Relaxed crystal structures

TlNiCo2S6 (P-31m), relaxed in r2SCAN:
{"group": "P-31m", "cell": {"a": 5.794, "c": 7.093}, "sites": [["Tl", "1b", 0, 0, 0.5], ["Ni", "1a", 0, 0, 0], ["Co", "2c", "1/3", "2/3", 0], ["S", "6k", 0.3351, 0, 0.1627]]}

TlNiTi2S6 (P-31m), relaxed in r2SCAN:
{"group": "P-31m", "cell": {"a": 5.931, "c": 7.828}, "sites": [["Tl", "1b", 0, 0, 0.5], ["Ni", "1a", 0, 0, 0], ["Ti", "2c", "1/3", "2/3", 0], ["S", "6k", 0.3255, 0, 0.1734]]}

TlNi3S4 (Fmm2), relaxed in r2SCAN:
{"group": "Fmm2", "cell": {"a": 5.742, "b": 9.6, "c": 13.301}, "sites": [["Tl", "4a", 0, 0, 0.367], ["Ni", "4a", 0, 0, 0.0461], ["Ni", "8b", 0.25, 0.25, 0.0456], ["S", "8c", 0, 0.1707, 0.1539], ["S", "8c", 0, 0.1689, 0.935]]}

Tl3Ni6S8 (Amm2), relaxed in r2SCAN:
{"group": "Amm2", "cell": {"a": 5.693, "b": 9.94, "c": 13.082}, "sites": [["Tl", "2a", 0, 0, 0.33], ["Tl", "2a", 0, 0, 0.657], ["Tl", "2b", 0.5, 0, 0.8649], ["Ni", "2a", 0, 0, 0.005], ["Ni", "2b", 0.5, 0, 0.5123], ["Ni", "8f", 0.2432, 0.2571, 0.0086], ["S", "4d", 0, 0.163, 0.116], ["S", "4d", 0, 0.1694, 0.8962], ["S", "4e", 0.5, 0.1688, 0.6202], ["S", "4e", 0.5, 0.1621, 0.3989]]}

Tl2Ni3CoS6 (P-3m1), relaxed in r2SCAN:
{"group": "P-3m1", "cell": {"a": 6.706, "c": 5.612}, "sites": [["Tl", "2d", "1/3", "2/3", 0.6217], ["Co", "1a", 0, 0, 0], ["Ni", "3e", 0.5, 0, 0], ["S", "6i", 0.17, 0.83, 0.1969]]}
